Relaxed structures: Fm-3m BaSe(100) on P-3m1 Ho2O2Se(0001)

3 cells of BaSe(100) on 5 of Ho2O2Se(0001), with [001] along [1-100]; the film is strained by −0.7% and −4.4% in the plane and +1.0% along its normal. The learned potential PET-MAD placed the film on the substrate, for up to three pairs of terminations. DFT then relaxed up to 6 Å on each side of the interface, with the rest of the substrate held and the rest of the film rigid, and the same atoms of each slab alone.

The interface (18 Ba, 30 Ho, 30 O and 33 Se atoms), relaxed in r2SCAN+rVV10:
111
Lattice="0 6.5639 0 -9.4742 -3.282 0 0 0 51.2" pbc="T T F"
O -5.684 -1.094 6.532
O -7.579 2.188 6.532
O -3.79 2.188 6.532
O 0 2.188 6.532
O -1.895 5.47 6.532
Ho -7.581 -2.189 7.108
Ho -5.686 1.093 7.108
Ho -1.896 1.093 7.108
Ho -3.791 4.375 7.108
Ho -0.001 4.375 7.108
Se -7.58 0.002 9.107
Se -3.79 0.002 9.107
Se -0.001 0.002 9.107
Se -5.685 3.284 9.107
Se -1.895 3.284 9.107
Ho -5.688 -1.095 11.107
Ho -7.583 2.187 11.107
Ho -3.794 2.187 11.107
Ho -0.004 2.187 11.107
Ho -1.899 5.468 11.107
O -7.579 -2.188 11.689
O -5.684 1.094 11.689
O -1.895 1.094 11.689
O -3.79 4.376 11.689
O 0 4.376 11.689
O -5.684 -1.094 13.38
O -7.579 2.188 13.38
O -3.79 2.188 13.38
O 0 2.188 13.38
O -1.895 5.47 13.38
Ho -7.579 -2.188 13.942
Ho -5.684 1.094 13.942
Ho -1.895 1.094 13.942
Ho -3.79 4.376 13.942
Ho 0 4.376 13.942
Se -7.579 0 15.907
Se -3.79 0 15.907
Se 0 0 15.907
Se -5.684 3.282 15.907
Se -1.895 3.282 15.907
Ho -5.684 -1.094 17.871
Ho -7.579 2.188 17.871
Ho -3.79 2.188 17.871
Ho 0 2.188 17.871
Ho -1.895 5.47 17.871
O -7.579 -2.188 18.433
O -5.684 1.094 18.433
O -1.895 1.094 18.433
O -3.79 4.376 18.433
O 0 4.376 18.433
O -5.684 -1.094 20.124
O -7.579 2.188 20.124
O -3.79 2.188 20.124
O 0 2.188 20.124
O -1.895 5.47 20.124
Ho -7.596 -2.183 20.689
Ho -5.693 1.083 20.671
Ho -1.878 1.099 20.689
Ho -3.781 4.365 20.671
Ho 0 4.388 20.698
Se -3.728 -0.034 22.569
Se -5.748 3.248 22.57
Se -7.65 0.022 22.686
Se -1.823 3.303 22.685
Se 0 0.018 22.794
Ho -5.659 -1.105 24.358
Ho -3.814 2.176 24.355
Ho -7.483 2.186 24.764
Ho -1.991 5.468 24.759
Ho -0.001 2.179 24.939
O -5.584 1 25.028
O -3.888 4.282 25.026
O -7.427 -2.144 25.283
O -2.048 1.136 25.28
O -0.002 4.463 25.407
Ba -6.33 -1.441 27.894
Ba -3.159 1.841 27.891
Se -6.394 1.928 27.986
Se -0.007 1.87 27.961
Se -3.097 5.21 27.989
Ba -0.008 5.091 28.105
Se -6.33 -1.42 31.255
Ba -0.009 1.844 31.299
Ba -6.318 1.862 31.278
Se -3.161 1.862 31.254
Ba -3.173 5.144 31.278
Se -0.008 5.121 31.376
Ba -6.325 -1.426 34.623
Se -6.325 1.856 34.623
Ba -3.167 1.856 34.623
Se -0.009 1.856 34.623
Se -3.167 5.138 34.623
Ba -0.009 5.138 34.623
Se -6.325 -1.426 37.962
Ba -6.325 1.856 37.962
Se -3.167 1.856 37.962
Ba -0.009 1.856 37.962
Ba -3.167 5.138 37.962
Se -0.009 5.138 37.962
Ba -6.323 -1.421 41.304
Se -6.32 1.86 41.303
Ba -3.165 1.861 41.304
Se -0.004 1.86 41.303
Se -3.162 5.142 41.303
Ba -0.007 5.143 41.304
Se -6.32 -1.422 44.59
Ba -6.322 1.859 44.574
Se -3.162 1.86 44.59
Ba -0.005 1.859 44.574
Ba -3.163 5.141 44.574
Se -0.003 5.142 44.59

The strained slab of Fm-3m BaSe(100) alone (18 Ba and 18 Se atoms), relaxed in r2SCAN+rVV10:
36
Lattice="0 6.5639 0 -9.4742 -3.282 0 0 0 30.24" pbc="T T F"
Ba -6.323 -1.438 6.837
Se -6.321 1.845 6.821
Ba -3.165 1.845 6.838
Se -0.006 1.845 6.823
Se -3.163 5.127 6.821
Ba -0.006 5.125 6.842
Se -6.327 -1.438 10.111
Ba -6.326 1.843 10.108
Se -3.167 1.844 10.112
Ba -0.011 1.844 10.108
Ba -3.171 5.126 10.106
Se -0.008 5.125 10.114
Ba -6.327 -1.441 13.453
Se -6.327 1.84 13.453
Ba -3.169 1.841 13.453
Se -0.011 1.841 13.453
Se -3.169 5.122 13.453
Ba -0.011 5.122 13.453
Se -6.327 -1.441 16.792
Ba -6.327 1.84 16.792
Se -3.169 1.841 16.792
Ba -0.011 1.841 16.792
Ba -3.169 5.122 16.792
Se -0.011 5.122 16.792
Ba -6.325 -1.437 20.134
Se -6.323 1.844 20.132
Ba -3.167 1.845 20.134
Se -0.006 1.844 20.132
Se -3.164 5.126 20.132
Ba -0.009 5.127 20.134
Se -6.322 -1.438 23.419
Ba -6.324 1.844 23.403
Se -3.164 1.844 23.419
Ba -0.008 1.844 23.403
Ba -3.166 5.125 23.403
Se -0.006 5.126 23.419
